Relaxed surfaces of KMo2O4 (C2/c)

Miller indices refer to the conventional cell with roughly a = 10.0 Å, b = 5.7 Å, c = 13.7 Å, beta = 105.6°. A slab's termination, or an adsorbate's site, needn't be the most stable one. Unless it was free, the lattice is the bulk crystal's, which may come from another functional.

A (114) slab (20 K, 40 Mo and 80 O atoms), relaxed in r2SCAN with the first 56 atoms held:
140
Lattice="5.7624 0 0 -3.1925 25.3438 0 0 0 30.5332" pbc="T T F"
K 1.894 7.698 13.01
O 1.875 11.459 12.952
O 0.262 24.107 12.967
K 0.22 20.254 13.081
O -2.583 24.1 13.054
O -1.006 11.65 13.24
O 3.427 2.889 13.297
O 1.818 15.542 13.308
O 0.618 2.917 13.389
Mo 1.726 13.464 13.36
Mo -0.772 13.693 13.373
Mo 0.659 0.776 13.523
Mo 3.433 0.781 13.464
O -1.068 15.705 13.639
O 3.394 9.368 14.308
Mo 1.666 24.298 14.424
Mo -1.107 24.293 14.483
O 0.507 9.532 14.639
Mo 3.098 11.38 14.574
Mo 0.6 11.61 14.587
O 1.708 22.157 14.558
O 3.331 13.424 14.707
O -1.102 22.185 14.65
O 4.908 0.974 14.893
K 2.106 4.82 14.866
K 0.431 17.375 14.937
O 2.063 0.967 14.98
O 0.451 13.614 14.995
O 4.787 7.213 15.539
K 4.807 3.452 15.596
O 0.33 19.853 15.641
O 3.175 19.861 15.553
K 3.133 16.007 15.667
O 1.907 7.403 15.827
Mo -1.124 9.217 15.947
O -1.031 11.295 15.894
O -2.615 23.986 15.883
Mo 2.14 9.447 15.96
O 0.338 24.014 15.975
Mo -2.61 21.878 16.05
Mo 0.379 21.874 16.109
O 1.844 11.459 16.225
O 0.544 5.122 16.895
Mo -1.183 20.051 17.011
O -1.142 17.911 17.145
Mo 1.806 20.046 17.069
O 3.42 5.286 17.225
Mo 0.248 7.134 17.16
Mo 3.512 7.364 17.173
O 1.811 17.939 17.237
O 0.482 9.178 17.293
K 5.019 0.573 17.452
K 3.344 13.129 17.523
O -1.134 22.072 17.479
O 3.364 9.368 17.581
O 1.784 22.064 17.566
O 0.676 7.631 8.192
O -0.997 20.179 8.196
K 4.468 3.038 8.285
K 2.845 15.49 8.478
O 1.906 21.041 8.616
O 3.563 8.542 8.69
O 4.998 5.322 9.045
O 3.283 17.9 9.084
Mo 2.144 7.44 9.271
Mo 0.477 19.999 9.298
Mo 4.807 7.228 9.412
Mo 3.163 19.819 9.415
O 2.138 5.441 9.451
O 0.431 17.983 9.467
O 0.514 3.029 10.23
O -1.107 15.645 10.357
K -2.746 24.872 10.522
O 3.436 3.206 10.561
Mo 0.571 5.029 10.732
Mo 3.754 5.309 10.74
O 0.608 7.198 10.709
O 1.838 15.952 10.709
Mo 2.013 18.042 10.741
O -1.077 19.838 10.731
Mo -1.169 17.651 10.793
O 3.489 7.405 10.953
K 3.63 11.469 10.954
O 1.838 20.115 10.975
O 0.489 13.626 11.736
Mo 1.831 3.107 11.829
O 1.984 1.048 11.94
Mo 5.018 3.202 11.895
Mo 0.179 15.655 11.966
Mo 3.429 15.843 12.004
O 4.949 1.101 12.065
O 2.11 5.086 12.113
O 3.344 13.781 12.065
O 0.403 17.736 12.136
O 5.065 5.208 12.361
O 3.267 17.857 12.372
K -2.519 21.508 12.589
K -0.868 7.761 13.013
K 0.344 13.067 17.521
K -1.198 24.663 17.945
O 1.971 2.97 18.161
O 0.174 15.619 18.173
O 4.836 3.092 18.397
O 3.129 15.741 18.421
Mo 1.809 4.984 18.529
O 1.894 7.047 18.468
O 0.289 19.727 18.468
Mo 5.059 5.172 18.567
Mo 0.221 17.626 18.638
O 3.254 19.779 18.593
Mo 3.407 17.721 18.704
O 4.75 7.201 18.797
O 3.4 0.713 19.558
K 1.609 9.359 19.58
O 1.749 13.422 19.581
Mo 0.645 3.177 19.74
O 0.553 0.99 19.802
Mo 3.225 2.785 19.792
O 3.401 4.875 19.825
O -1.132 13.63 19.824
Mo 1.484 15.518 19.793
Mo -1.095 15.799 19.801
O 1.803 17.622 19.972
K -0.97 21.299 20.011
O 0.583 5.183 20.176
O -1.038 17.799 20.303
Mo 2.076 1.008 21.119
O 4.808 2.844 21.066
Mo 0.431 13.6 21.121
O 3.1 15.387 21.083
Mo 4.761 0.828 21.235
Mo 3.094 13.387 21.262
O 1.955 2.928 21.449
O 0.241 15.506 21.488
O 1.675 12.286 21.844
O 0.14 25.131 21.917
K 2.393 5.338 22.055
K 0.771 17.789 22.249
O 0.473 0.648 22.337
O -1.2 13.197 22.341

A (021) slab (16 K, 32 Mo and 64 O atoms), relaxed in r2SCAN with the first 53 atoms held:
112
Lattice="9.9989 0 0 1.4652 13.4904 0 0 0 28.679" pbc="T T F"
O 4.188 2.012 12.012
O 4.927 8.411 12.042
Mo 2.674 0.66 12.12
O 9.119 1.583 12.102
Mo 3.169 7.273 12.124
Mo 7.325 0.557 12.481
Mo 8.295 7.435 12.476
O 2.345 13.124 12.499
O 1.601 6.032 12.632
O 6.537 6.297 12.558
O 7.276 12.696 12.589
K 3.905 10.819 12.933
K 10.791 10.905 12.914
O 7.421 9.055 13.38
Mo 5.063 0.913 13.507
O 1.694 1.982 13.496
O 6.631 2.253 13.453
O 2.353 8.627 13.477
Mo 10.557 7.536 13.558
Mo 5.906 7.78 13.843
Mo 9.935 0.913 13.894
O 4.112 6.689 13.924
O 9.833 13.063 13.947
O 4.77 13.335 13.904
O 9.043 6.262 14.021
K 5.673 4.411 14.486
K 2.559 4.497 14.468
O 9.188 2.621 14.812
O 9.926 9.019 14.842
O 4.864 9.284 14.769
Mo 7.673 1.269 14.92
O 4.12 2.192 14.902
Mo 8.168 7.882 14.924
O 5.879 0.243 15.299
Mo 2.325 1.165 15.281
Mo 3.296 8.043 15.276
O 6.6 6.641 15.432
O 1.538 6.905 15.358
O 2.276 13.304 15.389
K 8.905 11.428 15.733
K 5.791 11.513 15.714
O 2.421 9.663 16.18
Mo 10.063 1.522 16.307
O 6.694 2.59 16.296
O 1.631 2.862 16.253
O 7.352 9.236 16.277
Mo 5.558 8.145 16.358
Mo 10.906 8.389 16.643
O 3.368 0.181 16.747
O 8.305 0.453 16.704
Mo 4.936 1.521 16.694
O 9.111 7.298 16.724
O 4.043 6.87 16.821
O 7.506 6.407 7.619
O 4.215 5.412 8.293
Mo 5.733 6.47 8.376
K 6.173 2.623 8.499
O 4.84 8.012 9.05
O 4.126 0.968 9.211
O 9.824 7.739 9.209
Mo 8.268 6.797 9.337
O 2.329 12.464 9.467
K 10.754 10.318 9.562
O 6.631 5.326 9.713
Mo 2.458 0.084 9.763
Mo 3.196 6.758 9.764
K 3.374 3.506 9.896
O 1.659 5.558 9.861
O 1.693 1.722 10.533
O 2.429 8.443 10.585
O 6.658 1.499 10.705
O 7.38 8.017 10.69
Mo 5.645 6.948 10.759
Mo 0.159 0.249 10.854
Mo 0.922 7.094 10.987
O 4.979 12.484 10.98
Mo 5.081 0.456 11.122
O 9.054 6.059 11.104
O 9.948 12.775 11.074
O 4.082 5.659 11.207
K 6.801 10.416 11.241
K 7.463 3.925 11.71
K 0.579 3.801 11.795
O 9.855 8.651 11.919
K 0.554 5.043 17.326
Mo 3.324 8.575 17.636
O 4.877 9.715 17.571
O 9.858 9.952 17.643
O 9.128 2.768 17.729
O 4.229 3.178 17.693
K 6.083 5.077 17.715
K 1.755 11.927 17.657
Mo 2.686 1.822 17.796
Mo 8.212 8.497 18.044
O 5.809 0.322 18.128
O 0.83 0.853 18.097
Mo 7.4 1.693 18.084
O 6.659 7.577 18.171
O 1.672 7.318 18.321
Mo 10.76 8.87 19.024
Mo 4.931 1.86 19.085
O 2.347 9.83 19.119
O 1.536 3.09 19.171
K 5.617 11.888 19.302
Mo 10.013 2.145 19.404
O 6.543 3.227 19.416
O 8.468 0.582 19.489
O 3.344 0.841 19.45
O 8.96 8.904 19.738
Mo 7.459 1.911 20.495
O 5.912 1.049 20.889
O 9.229 2.317 21.143

A (010) slab (16 K, 32 Mo and 64 O atoms), relaxed in r2SCAN:
112
Lattice="9.9989 0 0 -3.5343 13.1826 0 0 0 27.0543" pbc="T T F"
O 2.564 7.039 7.447
O 2.134 12.735 7.447
K 0.802 2.998 7.647
K 7.43 3.593 7.647
O 8.906 1.213 7.74
O -0.675 5.378 7.74
Mo 7.424 0.087 8.066
Mo 0.808 6.505 8.066
O -0.214 7.819 8.96
O 4.912 11.955 8.96
O 6.572 1.501 9.135
O 1.659 5.09 9.135
O 1.55 1.291 9.325
O 6.682 5.3 9.325
Mo 3.1 6.626 9.289
O 4.823 7.482 9.254
O -0.126 12.292 9.254
Mo 1.598 13.148 9.289
Mo -0.04 0.152 9.519
Mo -1.727 6.44 9.519
K 4.369 9.825 10.309
K 0.329 9.949 10.309
Mo 7.499 0.098 10.513
Mo 0.733 6.494 10.513
O 2.379 7.821 10.634
O 7.454 7.945 10.598
O -2.756 11.829 10.598
O 2.318 11.953 10.634
Mo 2.299 0.016 10.74
O 4.162 1.085 10.654
O 4.07 5.506 10.654
Mo 5.932 6.576 10.74
O 9.095 1.423 10.792
O -0.864 5.168 10.792
K 5.721 3.225 10.86
K 2.511 3.367 10.86
Mo 0.081 0.049 11.944
Mo 8.15 6.543 11.944
O 4.883 7.898 12.004
O -0.185 11.876 12.004
O 6.656 1.084 12.111
O 1.576 5.507 12.111
O -0.085 7.628 12.053
O 4.783 12.146 12.053
O 1.586 1.408 12.166
O 6.646 5.183 12.166
Mo 3.293 6.66 12.308
Mo 1.405 13.114 12.308
Mo 2.661 0.111 13.323
Mo 5.571 6.48 13.323
K -1.075 9.87 13.384
K 5.772 9.904 13.384
O 4.232 1.442 13.487
O 4 5.149 13.487
O 7.356 7.619 13.486
O -2.659 12.155 13.486
O 9.124 1.027 13.568
O -0.892 5.564 13.568
O 2.465 8.033 13.567
O 2.232 11.74 13.567
K 0.693 3.279 13.671
K 7.539 3.312 13.671
Mo 0.894 6.703 13.732
Mo 3.804 13.071 13.732
Mo 5.06 0.068 14.746
Mo 3.172 6.523 14.746
O 4.888 7.675 14.943
O -0.181 8 14.888
O 4.878 11.774 14.888
O -0.191 12.099 14.943
O 1.682 1.036 15.001
O 6.55 5.555 15.001
O 6.65 1.306 15.05
O 1.582 5.285 15.05
Mo -1.686 6.64 15.111
Mo 6.383 13.134 15.111
K 3.954 9.816 16.195
K 0.744 9.958 16.195
Mo 0.532 6.607 16.314
O 7.328 8.015 16.263
O -2.631 11.759 16.263
Mo 4.165 13.167 16.314
O 4.146 1.229 16.42
O 4.086 5.362 16.42
O 2.394 7.676 16.4
O 2.303 12.098 16.4
O 9.221 1.354 16.456
O -0.989 5.238 16.456
Mo 5.732 6.689 16.541
Mo -1.034 13.085 16.541
K 6.136 3.234 16.745
K 2.096 3.358 16.745
Mo -1.807 6.743 17.535
Mo -3.494 13.031 17.535
O -0.217 7.882 17.729
O 4.915 11.892 17.729
Mo 4.867 0.034 17.765
O 6.591 0.891 17.8
O 1.641 5.7 17.8
Mo 3.365 6.557 17.765
O 4.805 8.092 17.919
O -0.108 11.682 17.919
O 1.553 1.228 18.094
O 6.679 5.363 18.094
Mo 5.656 6.678 18.988
Mo -0.959 13.096 18.988
O 7.139 7.804 19.314
O -2.442 11.97 19.314
K -0.966 9.589 19.408
K 5.663 10.185 19.408
O 4.331 0.448 19.607
O 3.901 6.143 19.607

A (021) slab (16 K, 32 Mo and 64 O atoms), relaxed in r2SCAN with the first 44 atoms held:
112
Lattice="9.9989 0 0 1.4652 13.4904 0 0 0 27.4006" pbc="T T F"
K 0.673 3.803 11.686
K 7.559 3.889 11.668
O 4.188 2.012 12.012
O 4.927 8.411 12.042
O 9.863 8.676 11.969
Mo 2.674 0.66 12.12
O 9.119 1.583 12.102
Mo 3.169 7.273 12.124
Mo 7.325 0.557 12.481
Mo 8.295 7.435 12.476
O 2.345 13.124 12.499
O 1.601 6.032 12.632
O 6.537 6.297 12.558
O 7.276 12.696 12.589
K 3.905 10.819 12.933
K 10.791 10.905 12.914
O 7.421 9.055 13.38
Mo 5.063 0.913 13.507
O 1.694 1.982 13.496
O 6.631 2.253 13.453
O 2.353 8.627 13.477
Mo 10.557 7.536 13.558
Mo 5.906 7.78 13.843
Mo 9.935 0.913 13.894
O 4.112 6.689 13.924
O 9.833 13.063 13.947
O 4.77 13.335 13.904
O 9.043 6.262 14.021
K 5.673 4.411 14.486
K 2.559 4.497 14.468
O 9.188 2.621 14.812
O 9.926 9.019 14.842
O 4.864 9.284 14.769
Mo 7.673 1.269 14.92
O 4.12 2.192 14.902
Mo 8.168 7.882 14.924
O 5.879 0.243 15.299
Mo 2.325 1.165 15.281
Mo 3.296 8.043 15.276
O 6.6 6.641 15.432
O 1.538 6.905 15.358
O 2.276 13.304 15.389
K 8.905 11.428 15.733
K 5.791 11.513 15.714
O 7.492 6.438 7.643
O 6.419 0.849 7.806
K 1.256 3.236 8.313
O 4.141 5.453 8.289
O 5.053 12.292 8.275
Mo 4.823 0.171 8.388
Mo 5.711 6.442 8.378
O 3.335 1.364 8.47
O 9.292 1.335 8.96
O 4.809 7.995 9.063
O 9.814 7.742 9.214
Mo 8.245 6.832 9.35
Mo 7.782 0.341 9.504
K 10.666 10.24 9.62
O 7.42 12.638 9.627
Mo 2.417 0.014 9.715
O 6.63 5.355 9.74
O 2.308 12.322 9.717
K 4.638 3.403 9.837
O 1.622 5.539 9.824
Mo 3.168 6.727 9.77
K 5.977 10.292 9.967
Mo 9.945 0.348 10.637
O 1.62 1.659 10.629
O 2.428 8.427 10.578
O 6.744 1.454 10.714
O 7.355 8.035 10.7
Mo 5.63 6.945 10.764
Mo 0.907 7.099 10.998
Mo 4.916 0.255 11.068
O 9.044 6.063 11.095
O 4.816 12.427 11.139
O 9.742 12.702 11.104
O 4.069 5.64 11.21
O 2.395 9.676 16.19
Mo 10.082 1.571 16.332
O 6.722 2.614 16.297
O 1.649 2.889 16.261
O 7.42 9.253 16.305
Mo 5.557 8.217 16.403
Mo 10.833 8.371 16.637
O 8.255 0.372 16.686
O 9.109 7.281 16.701
O 3.379 0.167 16.772
Mo 5.054 1.478 16.764
O 4.037 6.889 16.823
K 10.487 5.024 17.434
Mo 3.297 8.59 17.63
O 4.843 9.777 17.577
K 1.827 11.913 17.563
Mo 2.583 1.812 17.685
O 4.157 2.995 17.683
O 9.834 9.962 17.66
O 9.043 2.679 17.773
K 5.798 5.076 17.78
Mo 7.216 1.485 17.897
Mo 8.218 8.484 18.051
O 6.649 7.574 18.186
O 1.656 7.321 18.337
O 5.707 0.49 18.441
O 1.665 0.462 18.931
Mo 10.176 1.654 19.013
Mo 10.752 8.874 19.023
O 1.412 3.025 19.126
O 2.324 9.863 19.112
K 5.208 12.08 19.088
O 8.579 0.977 19.594
O 8.971 8.879 19.758

A (20-3) slab (12 K, 24 Mo and 48 O atoms), relaxed in r2SCAN with the first 33 atoms held:
84
Lattice="5.7307 0 0 -2.8654 17.4702 0 0 0 28.1692" pbc="T T F"
O 1.476 1.716 11.629
O 2.849 10.36 11.626
O 4.326 1.881 11.857
O -0.013 10.735 11.862
O 2.853 3.987 12.608
O 1.46 12.841 12.614
O -0.016 4.363 12.844
O -1.39 13.007 12.841
K 2.787 6.709 12.918
Mo 0.165 2.355 13.105
Mo 1.622 10.836 13.199
Mo -1.622 10.982 13.158
Mo 2.7 1.992 13.251
K 2.944 15.108 13.439
O 1.39 8.81 13.516
O 0.016 17.455 13.512
O 0.013 0.36 13.748
O -1.46 8.976 13.743
O 4.27 2.466 14.5
O 0.013 11.082 14.495
O 1.39 2.632 14.727
O 2.882 11.458 14.731
K 0.079 13.804 14.804
Mo 1.622 0.606 15.044
Mo 2.7 9.45 14.991
Mo 4.109 0.46 15.085
Mo 0.165 9.087 15.138
K 2.787 4.733 15.325
O -0.016 7.079 15.399
O 1.476 15.905 15.402
O 2.853 7.455 15.635
O -1.405 16.071 15.629
O -1.405 9.561 16.386
K 1.678 12.164 7.306
O 0.025 13.931 7.979
O 1.447 5.496 8.235
O 2.825 14.118 8.276
O 4.325 6.668 8.488
O 1.166 16.342 9.158
K 3.085 1.357 9.342
Mo 2.927 5.711 9.302
Mo 1.258 14.61 9.358
Mo -0.226 5.319 9.489
K 3.901 9.507 9.479
Mo -1.274 14.014 9.493
O -0.012 3.343 9.711
O -1.377 12.02 9.655
O 2.837 3.781 10.028
O 1.447 12.422 9.986
O 1.324 5.811 10.767
O 2.872 14.531 10.764
O 4.248 5.952 10.963
O -0.005 14.658 10.983
K 2.762 17.181 11.132
Mo -0.135 12.66 11.223
Mo 1.23 3.757 11.329
Mo 4.474 3.922 11.295
Mo 3.075 12.493 11.263
K -0.043 8 11.697
O 0.002 0.658 16.358
O 2.854 1.088 16.611
O 1.458 9.676 16.631
Mo 1.223 7.669 16.943
Mo 0.188 16.55 16.88
K -0.097 3.077 16.977
Mo 4.405 7.52 17.013
Mo 2.78 16.188 17.02
K 0.177 11.811 17.098
O 2.769 14.115 17.214
O 4.386 5.409 17.429
O 0.044 14.474 17.523
O 1.506 5.43 17.605
O -1.393 16.512 18.242
O 2.813 8.078 18.347
O -0.053 8.209 18.516
O 1.395 16.797 18.534
Mo 2.978 6.227 18.726
Mo 0.064 6.252 18.742
Mo 1.631 14.897 18.698
Mo -1.697 14.446 18.773
K 3.805 10.241 19.159
O -1.239 12.77 19.18
O 4.238 5.947 20.05
O 2.87 14.944 20.192

A (112) slab (12 K, 24 Mo and 48 O atoms), relaxed in r2SCAN with the first 40 atoms held:
84
Lattice="5.7624 0 0 2.6329 17.6269 0 0 0 28.0353" pbc="T T F"
O 2.091 0.882 11.498
O 3.392 9.677 11.52
O 6.309 9.696 11.605
K 7.805 16.024 11.558
O 4.973 1.149 11.718
K 6.41 7.12 11.66
O 3.548 3.275 12.599
O 4.845 12.356 12.712
K 4.744 14.931 12.657
O 0.668 3.542 12.818
K 3.349 6.027 12.759
O 2 12.374 12.797
Mo 2.023 10.299 12.914
Mo 4.796 10.287 12.857
Mo 0.816 1.506 13.016
Mo 3.315 1.283 13.071
O 6.244 16.908 13.408
O 4.837 8.28 13.613
O 2.028 8.334 13.693
O 3.357 17.162 13.676
O 6.277 10.417 14.343
O 4.948 1.589 14.359
O 3.467 10.471 14.422
O 2.061 1.842 14.627
Mo 7.488 17.244 15.019
Mo 4.99 17.468 14.964
Mo 6.282 8.451 15.121
O 6.304 6.376 15.238
Mo 3.509 8.464 15.178
O 7.637 15.209 15.217
O 3.459 6.395 15.324
K 4.955 12.724 15.276
K 3.561 3.82 15.378
O 4.757 15.475 15.436
O 3.331 17.602 16.317
O 1.996 9.055 16.43
K 1.894 11.63 16.376
O 3.58 0.241 16.537
K 0.5 2.726 16.478
O 4.913 9.074 16.516
K 3.3 4.886 6.049
O 4.984 4.498 7.83
O 6.275 13.474 8.021
O 2.125 4.597 8.114
O 3.398 14.599 8.362
K 4.842 0.644 9.094
Mo 2.045 13.526 9.162
Mo 4.758 13.552 9.203
Mo 3.722 4.53 9.388
Mo 6.262 4.496 9.351
O 0.679 2.579 9.665
O 3.542 2.678 9.874
O 1.991 11.673 9.915
O 4.827 11.723 9.971
O 2.102 4.992 10.601
O 6.301 13.754 10.579
O 3.38 13.798 10.731
O 5.024 5.256 10.81
Mo 5.111 3.205 11.189
Mo 1.929 2.904 11.324
Mo 3.376 11.757 11.433
Mo 6.346 11.751 11.452
Mo 1.959 6.999 16.584
Mo 4.929 6.994 16.602
Mo 6.376 15.846 16.711
Mo 3.194 15.545 16.846
O 3.281 13.494 17.225
O 4.925 4.953 17.304
O 6.203 13.758 17.434
O 2.004 4.997 17.456
O 3.478 7.027 18.064
O 6.314 7.077 18.12
O 4.763 16.072 18.161
O 7.625 16.172 18.37
Mo 4.582 14.221 18.647
Mo 7.806 14.254 18.685
Mo 3.547 5.199 18.833
K 0.83 0.48 18.942
Mo 6.26 5.225 18.873
O 4.907 4.151 19.673
O 6.18 14.153 19.921
O 2.03 5.277 20.014
O 3.321 14.253 20.206
K 5.005 13.865 21.987

A (20-3) slab (12 K, 24 Mo and 48 O atoms), relaxed in r2SCAN with the first 38 atoms held:
84
Lattice="5.7307 0 0 -2.8654 17.4702 0 0 0 28.7222" pbc="T T F"
K -0.079 14.575 11.792
O 1.476 8.277 11.869
O 2.849 16.921 11.866
O 4.326 8.443 12.097
O -0.013 17.297 12.102
O 2.853 10.549 12.848
O 4.326 1.933 12.853
O 1.476 2.098 13.081
O -0.016 10.924 13.084
K 2.787 13.271 13.158
Mo 0.165 8.917 13.345
Mo 1.243 0.073 13.397
Mo 1.622 17.397 13.439
Mo 2.7 8.554 13.491
K 0.079 4.199 13.678
O 2.882 6.546 13.752
O 1.39 15.372 13.755
O 0.013 6.921 13.988
O -1.46 15.538 13.983
O 2.878 0.173 14.734
O -1.46 9.027 14.739
O 0.016 0.549 14.97
K 2.944 2.895 15.044
O 1.39 9.193 14.967
Mo 2.7 16.011 15.231
Mo 4.109 7.022 15.325
Mo 1.622 7.168 15.283
Mo 0.165 15.648 15.377
O 4.341 4.996 15.642
K 2.787 11.294 15.565
O -0.016 13.641 15.638
O 1.46 5.162 15.869
O 2.853 14.016 15.874
O -0.013 7.268 16.621
O -1.405 16.122 16.626
O 2.849 7.643 16.856
K -0.079 9.99 16.93
O 1.476 16.288 16.853
O -1.346 11.696 8.142
Mo -1.702 13.541 8.135
O 1.503 11.518 8.168
K 1.714 8.837 8.421
O 2.652 14.243 9.047
O -0.152 13.89 9.105
O 2.534 4.587 9.253
K 1.509 16.578 9.468
Mo 0.281 11.912 9.587
Mo 2.773 12.1 9.552
O 1.355 1.345 9.887
Mo 1.559 3.349 10.017
O -0.076 9.947 9.973
O 2.889 10.195 10.213
O 4.253 1.515 10.345
O -1.378 12.225 10.908
O 0.11 3.666 11.069
O 1.507 12.469 11.145
K 3.89 5.91 11.235
Mo 2.78 1.793 11.46
Mo 1.26 10.406 11.515
Mo 0.169 1.509 11.607
Mo -1.222 10.311 11.599
Mo 3.034 5.585 17.115
Mo -1.222 14.254 17.123
Mo 1.26 14.159 17.207
Mo -0.086 5.302 17.262
K 1.024 1.184 17.488
O 1.507 12.095 17.578
O 2.975 3.429 17.653
O -1.378 12.34 17.814
O 1.388 5.579 18.377
O 2.889 14.37 18.509
Mo 4.424 3.745 18.705
O -0.076 14.618 18.749
O 4.221 5.75 18.836
Mo 0.281 12.653 19.135
Mo 2.773 12.465 19.17
K 1.509 7.987 19.254
O -0.332 2.508 19.469
O -0.152 10.674 19.617
O 2.652 10.322 19.675
K 1.714 15.728 20.301
Mo -1.702 11.024 20.587
O -1.346 12.869 20.58
O 1.503 13.047 20.554
